Relaxed crystal structures

SrPb2Sn (P4/mmm), relaxed in r2SCAN:
{"group": "P4/mmm", "cell": {"a": 4.964, "c": 4.944}, "sites": [["Sr", "1a", 0, 0, 0], ["Sn", "1c", 0.5, 0.5, 0], ["Pb", "2e", 0, 0.5, 0.5]]}

SrPb5Sn2 (I4/mmm), relaxed in PBEsol:
{"group": "I4/mmm", "cell": {"a": 6.938, "c": 9.786}, "sites": [["Sr", "2a", 0, 0, 0], ["Pb", "2b", 0, 0, 0.5], ["Sn", "4c", 0, 0.5, 0], ["Pb", "8f", 0.25, 0.25, 0.25]]}

SrPb2Sn (P4/mmm), relaxed in PBEsol:
{"group": "P4/mmm", "cell": {"a": 4.898, "c": 4.879}, "sites": [["Sr", "1a", 0, 0, 0], ["Sn", "1c", 0.5, 0.5, 0], ["Pb", "2e", 0, 0.5, 0.5]]}

SrCaPb4Sn2 (P4/mmm), relaxed in r2SCAN:
{"group": "P4/mmm", "cell": {"a": 4.92, "c": 9.769}, "sites": [["Sr", "1a", 0, 0, 0], ["Ca", "1b", 0, 0, 0.5], ["Sn", "1c", 0.5, 0.5, 0], ["Sn", "1d", 0.5, 0.5, 0.5], ["Pb", "4i", 0, 0.5, 0.2562]]}

SrIn5Sn2 (I4/mmm), relaxed in PBEsol:
{"group": "I4/mmm", "cell": {"a": 6.659, "c": 9.638}, "sites": [["Sr", "2a", 0, 0, 0], ["In", "2b", 0, 0, 0.5], ["Sn", "4c", 0, 0.5, 0], ["In", "8f", 0.25, 0.25, 0.25]]}

SrTl2Sn (P4/mmm), relaxed in r2SCAN:
{"group": "P4/mmm", "cell": {"a": 4.879, "c": 5.011}, "sites": [["Sr", "1a", 0, 0, 0], ["Sn", "1c", 0.5, 0.5, 0], ["Tl", "2e", 0, 0.5, 0.5]]}

SrPb2Sn (P3m1), relaxed in r2SCAN:
{"group": "P3m1", "cell": {"a": 7.112, "c": 8.551}, "sites": [["Sr", "1a", 0, 0, 0], ["Sr", "1c", "2/3", "1/3", 0.3189], ["Sr", "1b", "1/3", "2/3", 0.6674], ["Sn", "3d", 0.4779, 0.5221, 0.0186], ["Pb", "3d", 0.1541, 0.8459, 0.3503], ["Pb", "3d", 0.8186, 0.1814, 0.6844]]}
